Relaxed structures: amorphous Sb28Ge13Se59

A learned potential made each cell by melting and quenching, and DFT then relaxed it at 0 K.

A cell of the glass, with its volume free (13 Ge, 28 Sb and 59 Se atoms), relaxed in r2SCAN+rVV10:
100
Lattice="14.4798 0 0 0 14.4798 0 0 0 14.4798" pbc="T T T"
Se 13.447 8.77 0.026
Se 4.989 8.942 0.165
Se 3.94 2.658 0.333
Se 0.733 4.919 0.488
Sb 2.481 9.659 0.483
Se 8.17 13.292 0.532
Ge 13.69 14.116 0.585
Se 11.847 4.906 0.808
Se 14.471 11.932 1.399
Sb 3.55 5.016 1.493
Sb 4.668 11.287 1.528
Se 9.515 2.393 1.644
Se 10.513 10.972 1.606
Sb 9.545 5.96 1.655
Sb 10.242 14.381 1.713
Ge 12.76 10.319 1.879
Se 2.822 13.868 1.93
Se 13.335 1.349 2.173
Sb 14.386 6.854 2.162
Ge 3.996 1.4 2.361
Se 2.282 8 2.483
Se 7.821 8.463 2.533
Se 6.093 5.031 2.595
Se 6.188 1.148 3.226
Se 11.143 7.177 3.462
Se 7.704 12.217 3.793
Sb 9.335 10.142 3.898
Se 4.273 10.251 3.895
Se 3.051 2.791 4.046
Se 13.345 9.461 4.022
Se 0.232 5.288 4.305
Sb 0.176 0.537 4.366
Se 11.433 3.337 4.375
Sb 6.43 7.433 4.532
Sb 5.593 3.37 4.556
Ge 12.367 5.509 4.663
Se 13.032 13.026 4.782
Sb 0.537 11.396 4.916
Ge 6.087 11.128 5.164
Se 8.166 5.789 5.645
Se 3.62 5.81 5.945
Sb 3.893 14.255 5.888
Se 8.52 2.092 6.097
Sb 13.228 2.519 6.069
Sb 9.801 14.327 6.131
Se 7.286 9.372 6.208
Sb 1.757 7.832 6.259
Sb 9.988 7.558 6.466
Se 12.16 6.224 6.898
Se 1.614 13.737 6.883
Se 5.308 12.35 7
Se 0.038 10.161 7.211
Se 12.022 0.567 7.423
Se 3.71 9.118 7.393
Se 5.254 1.267 7.691
Se 1.672 2.763 7.662
Se 10.83 11.102 7.815
Ge 2.518 4.984 7.858
Sb 9.667 3.528 8.026
Se 8.351 14.001 8.232
Se 0.861 6.555 8.365
Sb 2.235 10.971 8.496
Sb 7.039 6.63 8.866
Ge 3.576 2.276 8.988
Se 9.599 7.134 9.015
Ge 9.023 11.943 9.181
Se 7.215 10.476 9.532
Se 4.11 4.542 9.584
Sb 7.37 3.859 9.705
Sb 10.775 1.472 9.77
Se 12.922 2.992 9.853
Ge 12.006 11.399 9.884
Se 14 12.677 10.019
Sb 4.962 13.582 10.488
Se 2.006 9.497 10.672
Se 12.669 9.348 10.802
Se 3.121 0.932 10.886
Se 10.236 12.316 11.19
Se 7.158 0.254 11.306
Ge 8.72 9.233 11.261
Se 6.936 7.325 11.436
Se 1.316 4.054 11.474
Sb 8.992 5.149 11.738
Se 12.727 6.138 11.836
Sb 0.11 10.821 11.835
Sb 5.531 10.006 12.191
Sb 13.36 3.586 12.341
Se 10.211 2.743 12.371
Se 4.189 12.433 12.742
Sb 1.652 6.199 12.881
Se 0.615 0.081 13.229
Se 7.753 10.508 13.222
Se 4.162 5.851 13.562
Sb 6.652 0.514 13.841
Se 7.486 4.642 13.837
Ge 11.965 6.846 13.945
Ge 2.959 0.146 13.958
Ge 8.461 2.483 14.011
Se 11.602 14.027 13.991
Se 9.808 7.741 14.221

A cell of the glass, with its volume free (13 Ge, 28 Sb and 59 Se atoms), relaxed in r2SCAN+rVV10:
100
Lattice="14.4471 0 0 0 14.4471 0 0 0 14.4471" pbc="T T T"
Se 12.573 6.059 0.092
Se 1.73 0.785 0.448
Se 6.336 11.403 0.473
Sb 4.484 13.264 0.534
Sb 4.79 5.645 0.694
Se 11.627 2.153 0.985
Ge 10.921 7.423 1.105
Se 1.125 4.315 1.17
Se 12.941 12.865 1.202
Ge 6.746 2.42 1.317
Se 9.56 13.274 1.566
Se 12.148 9.371 1.713
Ge 0.681 13.529 1.745
Se 6.137 7.534 1.925
Sb 2.305 6.477 1.96
Se 1.944 11.511 1.954
Ge 11.477 0.132 2.126
Sb 13.216 4.822 2.333
Se 5.035 3.678 2.378
Sb 2.422 1.755 2.813
Se 9.98 6.148 2.817
Se 8.093 1.8 3.219
Se 4.399 14.306 3.168
Sb 7.694 13.599 3.312
Se 8.254 9.598 3.631
Se 5.092 10.872 3.602
Se 13.945 6.943 3.687
Se 0.586 0.149 3.836
Ge 7.808 7.006 3.795
Sb 4.043 8.248 3.995
Se 11.82 11.417 4.212
Sb 2.954 12.211 4.279
Se 11.618 0.773 4.393
Se 3.237 5.573 4.545
Ge 7.648 4.061 4.669
Se 0.227 3.448 5.111
Sb 10.717 9.238 5.149
Se 1.728 9.401 5.214
Ge 11.018 13.205 5.504
Sb 0.905 5.88 5.7
Sb 6.806 10.305 5.727
Se 8.635 13.276 5.732
Se 5.698 7.904 5.989
Se 5.746 3.501 6.11
Se 9.379 3.328 6.341
Sb 11.735 5.987 6.318
Sb 14.343 12.271 6.589
Se 12.724 8.323 6.951
Se 1.513 14.225 7.082
Sb 7.433 1.89 7.243
Se 9.409 10.227 7.154
Ge 13.93 2.71 7.408
Ge 2.302 9.586 7.505
Se 12.132 13.312 7.622
Se 9.492 6.686 7.707
Se 4.168 10.942 7.949
Se 13.089 4.982 8.221
Se 1.779 3.38 8.312
Se 2.772 7.458 8.513
Se 4.448 0.663 8.74
Se 0.41 10.709 8.662
Sb 5.243 8.355 9.144
Sb 10.657 8.66 9.088
Se 6.9 12.007 9.24
Ge 2.428 13.852 9.254
Se 9.654 0.51 9.493
Sb 4.779 3.983 9.454
Sb 9.954 4.844 9.638
Se 7.279 3.032 9.678
Sb 9.818 12.404 10.038
Ge 6.065 14.001 10.129
Se 8.253 8.764 10.391
Sb 2.672 11.431 10.543
Ge 1.589 2.808 10.586
Se 5.665 6.111 10.659
Se 1.049 0.526 10.876
Sb 12.513 2.016 10.909
Se 11.339 6.647 11.035
Sb 12.613 12.676 10.986
Ge 7.892 1.016 11.175
Se 0.441 8.479 11.248
Sb 8.682 6.49 11.594
Se 4.457 9.108 11.569
Se 3.649 3.28 11.688
Se 14.277 3.73 11.87
Sb 2.63 7.228 11.86
Se 4.653 13.021 11.912
Se 10.78 3.51 12.24
Se 12.141 10.378 12.182
Sb 6.687 11.227 12.267
Se 8.828 12.746 12.455
Se 12.37 0.154 12.759
Se 1.258 11.993 12.84
Sb 0.242 9.708 13.517
Sb 9.578 1.701 13.668
Se 6.068 0.802 14.193
Se 2.611 8.315 14.248
Se 9.272 8.46 14.17
Se 8.097 3.793 14.408
Sb 10.655 10.663 14.427

A cell of the glass, with its volume free (13 Ge, 28 Sb and 59 Se atoms), relaxed in r2SCAN+rVV10:
100
Lattice="14.4952 0 0 0 14.4952 0 0 0 14.4952" pbc="T T T"
Ge 6.899 9.257 0.048
Sb 8.172 4.841 0.318
Se 12.523 14.358 0.38
Se 1.719 6.761 0.711
Sb 1.853 0.552 0.86
Se 13.873 3.467 1
Se 0.443 11.583 1.121
Se 4.192 13.669 1.123
Sb 11.654 4.824 1.324
Se 3.894 9.776 1.251
Ge 10.588 13.354 1.303
Se 6.872 2.965 1.491
Se 2.915 2.758 1.796
Ge 9.528 9.797 1.786
Se 6.065 6.774 1.868
Se 11.313 11.276 2.261
Se 7.409 10.483 2.63
Ge 2.136 10.751 2.555
Se 9.374 0.097 2.97
Se 10.051 7.89 3.131
Sb 2.114 6.184 3.293
Ge 3.391 12.754 3.338
Sb 5.9 4.41 3.364
Sb 7.077 7.997 3.939
Ge 3.392 1.958 3.998
Se 11.517 3.042 3.965
Se 1.951 0.007 4.065
Se 14.136 5.688 4.116
Se 13.058 13.873 4.21
Se 5.673 1.603 4.305
Se 8.294 5.054 4.329
Sb 1.328 8.868 4.252
Ge 11.137 0.721 4.407
Sb 14.127 3.106 4.486
Se 5.344 12.539 4.527
Se 12.605 8.769 4.961
Se 4.744 7.318 5.205
Sb 10.186 9.667 5.201
Se 2.668 3.488 5.647
Sb 3.588 9.505 5.869
Se 0.676 11.628 6.053
Sb 7.988 3.25 6.175
Se 10.426 0.325 6.655
Ge 13.514 10.07 6.709
Sb 12.024 5.368 6.806
Se 7.603 11.221 6.767
Sb 13.327 13.487 6.811
Se 6.996 0.016 6.876
Se 13.654 3.364 7.064
Se 9.443 7.932 7.051
Se 6.122 4.659 7.251
Sb 4.987 12.852 7.261
Sb 4.516 2.503 7.396
Se 11.73 11.487 7.416
Se 2.776 14.446 7.395
Se 9.86 4.232 7.908
Se 2.49 6.141 8.13
Ge 7.867 9.346 8.148
Se 5.756 8.299 8.509
Sb 2.399 8.684 8.454
Se 14.23 8.72 8.518
Sb 11.122 2.013 8.717
Sb 8.24 13.088 8.736
Sb 13.006 5.981 9.541
Se 0.666 12.245 9.614
Se 3.455 3.148 9.679
Se 0.296 1.474 9.856
Sb 4.38 5.637 9.887
Ge 6.552 1.516 10.028
Sb 2.288 14.267 9.952
Se 6.021 13.451 10.133
Se 9.148 1.086 10.168
Se 10.989 7.439 10.25
Se 8.362 10.142 10.322
Se 7.956 4.681 10.583
Sb 5.739 9.649 10.834
Se 11.879 3.896 10.897
Se 11.685 13.328 10.856
Se 3.174 7.753 11.418
Sb 10.109 5.589 11.867
Sb 13.985 12.828 11.884
Se 0.961 4.689 12.11
Sb 0.138 2.198 12.342
Se 6.766 7.715 12.266
Se 13.406 10.363 12.375
Se 6.589 1.567 12.508
Se 2.683 11.623 12.461
Ge 6.928 3.917 12.603
Se 4.589 4.521 12.75
Sb 10.892 0.453 12.786
Se 2.525 1.372 12.996
Se 6.402 11.526 13.393
Sb 4.524 7.013 13.514
Sb 1.071 9.902 13.686
Se 12.573 6.6 14.032
Se 9.11 13.418 13.956
Se 9.324 9.175 14.055
Ge 0.086 5.349 14.209
Ge 4.236 11.594 14.236
Se 10.245 3.264 14.285

A cell of the glass, with its volume free (13 Ge, 28 Sb and 59 Se atoms), relaxed in r2SCAN+rVV10:
100
Lattice="14.4458 0 0 0 14.4458 0 0 0 14.4458" pbc="T T T"
Sb 9.937 8.286 0.113
Se 2.413 5.356 0.158
Ge 1.881 7.65 0.171
Se 6.934 12.599 0.276
Sb 4.765 14.015 0.389
Se 13.98 7.782 0.484
Sb 5.026 10.215 1.086
Se 1.389 0.726 1.286
Se 4.899 3.131 1.3
Se 7.643 7.903 1.276
Sb 10.997 12.076 1.257
Sb 4.642 5.775 1.376
Se 3.381 12.173 1.599
Sb 14.213 9.965 1.902
Se 3.084 8.574 2.018
Se 8.58 1.331 2.103
Se 12.384 0.502 2.42
Ge 8.097 13.162 2.422
Se 14.243 4.086 2.616
Ge 14.388 1.73 2.863
Se 11.779 9.963 2.857
Se 10.139 5.643 3.001
Sb 8.38 9.512 3.29
Se 6.909 4.686 3.425
Sb 10.777 2.204 3.505
Se 5.837 10.016 3.631
Se 6.067 13.962 3.663
Se 3.286 5.559 3.914
Sb 12.192 6.819 4.092
Se 0.507 8.134 4.339
Se 0.285 12.21 4.526
Ge 8.621 5.568 4.817
Ge 5.194 4.709 5.082
Se 0.452 1.531 5.162
Sb 7.273 1.739 5.205
Sb 0.49 4.158 5.154
Ge 0.934 10.103 5.504
Se 8.779 11.631 5.493
Sb 6.347 12.225 5.636
Sb 2.513 13.091 5.621
Se 10.462 0.791 5.667
Se 4.792 2.474 5.681
Se 12.377 4.62 5.708
Sb 8.479 8.007 5.826
Se 3.232 10.52 5.883
Sb 3.089 7.171 6.06
Se 11.074 8.112 6.081
Se 8.445 3.93 6.649
Se 5.578 6.391 6.705
Sb 12.299 11.465 6.884
Se 6.748 0.175 7.278
Ge 10.625 2.705 7.322
Se 14.218 9.942 7.61
Se 0.279 6.568 7.907
Se 13.382 13.682 7.952
Ge 12.436 5.387 8.193
Se 3.039 3.81 8.359
Se 6.752 9.642 8.359
Sb 1.616 12.631 8.38
Sb 8.991 13.702 8.428
Se 4.418 12.633 8.751
Se 13.66 3.253 8.912
Se 3.223 8.511 9.027
Sb 10.557 10.409 9.012
Ge 1.022 4.721 9.169
Se 9.808 1.502 9.398
Se 6.385 3.177 9.413
Se 9.095 5.795 9.404
Se 1.899 0.597 9.475
Ge 6.119 11.371 9.862
Se 12.017 8.518 9.991
Sb 5.583 8.094 10.127
Sb 4.319 0.376 10.407
Sb 4.424 4.604 10.419
Se 7.612 13.036 10.583
Sb 13.136 13.614 10.573
Sb 1.258 7.999 10.698
Se 10.889 12.364 10.693
Ge 10.479 6.948 10.94
Sb 8.222 3.892 11.084
Se 0.233 11.609 11.09
Se 1.521 5.482 11.375
Se 5.585 10.119 11.772
Sb 11.85 3.237 12.03
Se 12.29 5.818 12.023
Se 3.697 2.722 12.195
Se 8.772 7.873 12.275
Se 3.893 13.143 12.474
Se 2.711 8.844 12.753
Se 6.628 5.235 12.89
Se 7.234 1.396 12.972
Se 14.209 2.858 13.041
Sb 1.193 12.487 13.332
Se 10.514 14.196 13.411
Ge 5.677 3.162 13.53
Sb 13.869 0.415 13.989
Se 9.59 10.78 13.991
Se 10.374 3.631 14.219
Ge 9.323 1.528 14.253
Se 13.204 11.497 14.333

A cell of the glass, with its volume free (13 Ge, 28 Sb and 59 Se atoms), relaxed in r2SCAN+rVV10:
100
Lattice="14.4875 0 0 0 14.4875 0 0 0 14.4875" pbc="T T T"
Sb 7.982 13.731 0.033
Se 14.32 6.302 0.058
Se 5.361 13.634 0.167
Se 1.404 0.605 0.449
Sb 13.881 9.535 0.497
Sb 5.245 10.618 0.562
Se 7.866 10.775 0.576
Se 13.916 12.182 0.554
Sb 1.983 12.511 0.626
Sb 2.497 6.53 0.784
Se 1.978 9.489 0.762
Se 5.472 7.831 1.145
Ge 11.153 3.542 1.418
Se 13.444 2.924 1.674
Se 3.13 4.04 1.669
Se 9.623 1.8 1.889
Se 10.876 11.372 2.078
Se 9.484 7.954 2.591
Se 7.285 4.906 2.727
Sb 1.154 1.103 2.976
Sb 8.687 10.376 3.147
Se 11.138 5.095 3.242
Se 13.657 8.856 3.251
Ge 4.894 8.436 3.363
Ge 2.037 10.016 3.367
Sb 13.012 0.003 3.497
Ge 8.199 2.861 3.507
Se 4.66 10.768 3.542
Se 2.844 13.695 3.734
Se 6.457 1.279 3.809
Ge 12.98 3.666 3.932
Ge 12.306 10.701 3.851
Se 2.769 7.66 4.018
Se 0.233 5.276 4.442
Sb 8.461 6.47 4.456
Se 9.413 13.588 4.483
Se 13.806 12.318 4.683
Se 6.392 7.876 5.166
Se 2.837 2.747 5.361
Sb 12.85 6.896 5.535
Se 9.245 2.888 5.626
Se 10.798 10.046 5.61
Sb 13 1.798 5.847
Sb 4.623 4.855 5.819
Sb 7.838 0.665 5.949
Ge 2.598 13.288 6.047
Ge 10.01 12.232 6.351
Se 2.671 10.961 6.466
Sb 0.776 3.732 6.796
Se 0.033 8.076 7.103
Se 7.842 11.632 7.095
Se 4.585 14.086 7.145
Se 0.741 14.16 7.253
Ge 3.909 1.839 7.386
Se 3.006 5.882 7.407
Se 5.864 3.135 7.515
Se 12.187 5.199 7.529
Se 11.413 13.497 7.703
Sb 14.084 11.829 7.949
Sb 4.669 8.422 8.272
Se 8.592 8.051 8.512
Se 2.168 2.184 8.993
Sb 12.998 7.131 9.054
Sb 2.277 11.369 9.059
Se 11.758 10.239 9.378
Sb 8.189 10.485 9.409
Se 2.381 8.808 9.464
Se 9.002 1.003 9.593
Se 5.613 10.528 9.65
Se 12.766 2.101 9.75
Se 5.435 6.559 9.958
Sb 2.934 4.304 10.466
Ge 7.643 7.17 10.501
Se 13.787 12.788 10.547
Sb 11.158 12.589 10.551
Se 14.318 5.559 10.674
Sb 5.717 3.453 10.795
Se 5.177 0.826 10.939
Se 8.735 5.155 11.135
Ge 7.48 0.529 11.337
Sb 10.577 2.259 11.338
Sb 13.956 0.783 11.602
Ge 12.171 9.481 11.606
Se 11.249 7.345 11.852
Se 0.073 9.377 12.01
Se 8.073 12.795 12.085
Se 7.54 8.805 12.225
Ge 0.587 7.006 12.429
Sb 5.004 12.125 12.428
Se 1.84 3.135 12.505
Se 2.408 12.396 12.548
Se 2.939 6.898 12.636
Se 11.65 0.395 12.832
Se 11.142 11.11 12.893
Se 5.458 4.435 13.213
Se 8.167 1.723 13.259
Sb 9.579 8.112 13.706
Se 11.17 4.593 13.823
Sb 8.621 5.32 13.755
Sb 3.834 2.6 14.148

A cell of the glass, with its volume free (13 Ge, 28 Sb and 59 Se atoms), relaxed in r2SCAN+rVV10:
100
Lattice="14.569 0 0 0 14.569 0 0 0 14.569" pbc="T T T"
Se 12.469 12.936 0.06
Ge 9.893 4.233 0.19
Se 4.296 13.459 0.3
Se 8.175 13.202 0.476
Se 8.1 5.703 0.619
Se 14.368 2.077 0.697
Se 12.017 5.278 0.69
Se 1.864 5.636 0.828
Se 7.752 9.18 0.897
Ge 6.273 0.02 1.008
Se 12.295 9.337 1.005
Se 9.628 2.137 1.231
Sb 5.182 3.726 1.334
Sb 13.909 11.367 1.546
Ge 3.219 7.321 1.849
Se 3.438 1.956 2.042
Sb 9.136 11.609 2.836
Se 2.145 9.18 2.881
Se 1.16 13.798 2.949
Sb 11.956 6.553 3.02
Sb 11.42 14.235 3.16
Se 6.505 0.442 3.31
Sb 6.307 11.119 3.32
Sb 7.154 2.971 3.402
Sb 0.882 1.801 3.481
Se 14.369 5.656 3.453
Se 4.201 6.357 3.792
Se 12.596 11.954 3.822
Se 10.658 4.536 4.01
Se 12.879 1.532 4.298
Ge 2.865 8.04 4.863
Sb 9.308 13.32 5.15
Se 9.895 10.64 5.269
Sb 14.548 13.519 5.337
Se 5.458 3.271 5.432
Sb 7.343 9.712 5.539
Se 2.231 0.641 5.737
Se 2.101 4.242 5.738
Se 6.372 12.141 5.702
Se 8.969 1.897 5.779
Se 4.302 9.583 5.947
Se 1.126 11.23 5.902
Se 8.024 6.038 6.041
Sb 14.395 5.543 6.066
Ge 10.355 5.602 6.09
Se 11.653 7.578 6.222
Se 1.254 7.711 6.563
Ge 6.942 2.33 7.016
Sb 11.288 1.786 7.116
Ge 1.808 2.45 7.227
Se 5.988 0.265 7.674
Se 11.125 4.263 7.889
Se 4.802 6.102 7.931
Ge 1.363 11.79 8.186
Se 14.254 2.564 8.298
Se 3.742 12.22 8.348
Sb 4.213 8.601 8.394
Sb 7.342 6.059 8.552
Se 14.371 13.481 8.622
Se 6.697 9.466 8.756
Se 9.074 12.722 8.773
Sb 12.166 8.234 8.895
Se 3.408 2.413 9.002
Se 7.301 3.486 9.051
Se 14.084 6.576 9.254
Se 10.752 1.491 9.646
Se 0.893 9.961 9.618
Sb 7.664 0.111 9.698
Sb 0.816 1.07 10.241
Sb 2.436 4.705 10.219
Se 10.507 6.802 10.282
Sb 11.07 13.552 10.315
Ge 4.151 12.156 10.672
Sb 12.484 5.069 10.849
Ge 6.591 9.301 11.106
Sb 14.254 11.453 11.405
Se 6.14 13.238 11.364
Se 0.676 3.449 11.695
Se 12.128 9.888 11.67
Se 4.377 9.989 11.75
Se 1.601 7.142 11.831
Se 13.269 0.686 11.921
Se 2.335 13.156 11.852
Se 6.829 7.126 12.015
Se 8.439 10.5 12.04
Se 4.292 4.61 12.108
Se 9.566 14.168 12.329
Se 10.183 3.607 12.487
Sb 3.934 0.568 12.908
Sb 13.964 6.213 13.158
Ge 3.127 6.258 13.421
Se 0.771 10.185 13.447
Ge 13.343 8.836 13.473
Ge 10.962 1.39 13.578
Sb 8.848 7.74 13.596
Sb 6.801 11.177 14.006
Sb 14.56 14.343 14.004
Se 6.29 1.996 14.197
Sb 2.218 2.666 14.319
Se 4.659 7.711 14.561
